Relaxed structures: Fm-3m Al(110) on Pnnm RuSb2(010)

5 cells of Al(110) on 3 of RuSb2(010), with [1-11] along [101]; the film is strained by +4.2% and −1.8% in the plane and −0.5% along its normal. The learned potential PET-MAD placed the film on the substrate, for up to three pairs of terminations. DFT then relaxed up to 6 Å on each side of the interface, with the rest of the substrate held and the rest of the film rigid, and the same atoms of each slab alone.

The interface (Al45Ru21Sb42), relaxed in r2SCAN+rVV10:
108
Lattice="3.2012 5.9599 0 -6.4025 5.9599 0 0 0 48" pbc="T T F"
Sb -1.602 4.1 6.616
Sb 1.599 4.1 6.616
Sb -1.602 10.06 6.616
Ru -3.2 5.875 7.755
Ru 0.001 5.875 7.755
Ru -3.2 11.835 7.755
Sb -1.598 1.877 8.531
Sb -4.799 7.837 8.531
Sb -1.598 7.837 8.531
Sb -3.203 4.862 10.059
Sb -0.002 4.862 10.059
Sb -3.203 10.822 10.059
Ru -1.604 2.97 10.973
Ru -4.805 8.929 10.973
Ru -1.604 8.929 10.973
Sb 0 1.085 11.925
Sb -3.201 7.045 11.925
Sb 0 7.045 11.925
Sb -1.601 4.065 13.378
Sb 1.601 4.065 13.378
Sb -1.601 10.025 13.378
Ru 0 0 14.326
Ru -3.201 5.96 14.326
Ru 0 5.96 14.326
Sb -1.601 1.895 15.273
Sb -4.802 7.855 15.273
Sb -1.601 7.855 15.273
Sb -3.201 4.875 16.726
Sb 0 4.875 16.726
Sb -3.201 10.835 16.726
Ru -1.601 2.98 17.674
Ru 1.601 2.98 17.674
Ru -1.601 8.94 17.674
Sb 0 1.085 18.622
Sb -3.201 7.045 18.622
Sb 0 7.045 18.622
Sb -1.601 4.065 20.074
Sb 1.601 4.065 20.074
Sb -1.601 10.025 20.074
Ru 0 0 21.022
Ru -3.201 5.96 21.022
Ru 0 5.96 21.022
Sb -1.601 1.895 21.97
Sb -4.802 7.855 21.97
Sb -1.601 7.855 21.97
Sb -3.201 4.875 23.422
Sb 0 4.875 23.422
Sb -3.201 10.835 23.422
Ru -1.6 2.963 24.381
Ru 1.609 3.011 24.355
Ru -1.596 8.934 24.367
Sb 0.042 1.099 25.305
Sb -3.198 7.056 25.319
Sb -0.028 7.032 25.367
Sb -1.608 4.089 26.726
Sb 1.596 4.31 26.677
Sb -1.574 10.04 26.708
Ru -3.19 5.934 27.755
Ru -6.137 6.024 27.782
Ru -0.237 5.911 27.966
Sb -1.659 1.852 28.533
Sb -4.64 8.024 28.549
Sb -1.665 7.93 28.818
Al 2.102 4.66 29.389
Al -4.707 4.86 29.548
Al -2.011 4.874 29.768
Al 0.112 1 30.477
Al 0.243 5.993 30.529
Al -2.059 2.497 31.519
Al 0.614 3.56 31.707
Al -1.598 7.458 31.716
Al -3.976 6.077 31.813
Al -3.221 10.635 31.845
Al -1.652 4.877 32.801
Al 0.842 6.049 33.146
Al -1.004 9.629 33.135
Al 0.152 1.236 33.174
Al -3.699 8.402 33.188
Al -2.063 2.492 34.487
Al 0.451 3.67 34.542
Al -1.401 7.179 34.509
Al -3.979 6.015 34.58
Al -3.342 10.782 34.593
Al 0.166 1.261 35.966
Al -1.755 4.837 35.966
Al 0.806 6.029 35.966
Al -3.676 8.412 35.966
Al -1.115 9.604 35.966
Al -2.076 2.451 37.396
Al 0.485 3.643 37.396
Al -3.997 6.027 37.396
Al -1.436 7.219 37.396
Al -3.357 10.795 37.396
Al 0.164 1.259 38.754
Al -1.757 4.835 38.754
Al 0.804 6.027 38.754
Al -3.677 8.411 38.754
Al -1.116 9.603 38.754
Al -2.084 2.449 40.222
Al 0.477 3.641 40.222
Al -4.005 6.025 40.222
Al -1.444 7.217 40.222
Al -3.365 10.793 40.222
Al 0.157 1.255 41.513
Al -1.764 4.831 41.513
Al 0.797 6.023 41.513
Al -3.685 8.407 41.513
Al -1.124 9.599 41.513

The strained slab of Fm-3m Al(110) alone (Al45), relaxed in r2SCAN+rVV10:
45
Lattice="3.2012 5.9599 0 -6.4025 5.9599 0 0 0 25.6" pbc="T T F"
Al 0.2 1.288 7.224
Al -1.72 4.864 7.223
Al 0.841 6.055 7.223
Al -3.641 8.44 7.224
Al -1.08 9.632 7.224
Al -2.04 2.48 8.548
Al 0.521 3.672 8.548
Al -3.96 6.056 8.548
Al -1.399 7.248 8.548
Al -3.32 10.824 8.549
Al 0.203 1.289 9.98
Al -1.717 4.864 9.98
Al 0.844 6.056 9.98
Al -3.638 8.44 9.98
Al -1.077 9.633 9.98
Al -2.036 2.481 11.363
Al 0.525 3.673 11.363
Al -3.957 6.057 11.363
Al -1.396 7.249 11.363
Al -3.317 10.825 11.363
Al 0.207 1.29 12.795
Al -1.713 4.866 12.795
Al 0.848 6.058 12.795
Al -3.634 8.442 12.795
Al -1.073 9.634 12.795
Al -2.034 2.481 14.225
Al 0.527 3.673 14.225
Al -3.955 6.056 14.225
Al -1.394 7.248 14.225
Al -3.315 10.824 14.225
Al 0.206 1.289 15.583
Al -1.715 4.865 15.583
Al 0.846 6.057 15.583
Al -3.635 8.441 15.583
Al -1.074 9.633 15.583
Al -2.042 2.479 17.051
Al 0.519 3.671 17.051
Al -3.963 6.055 17.051
Al -1.402 7.247 17.051
Al -3.323 10.823 17.051
Al 0.199 1.285 18.341
Al -1.722 4.861 18.341
Al 0.839 6.053 18.341
Al -3.643 8.437 18.341
Al -1.082 9.629 18.341
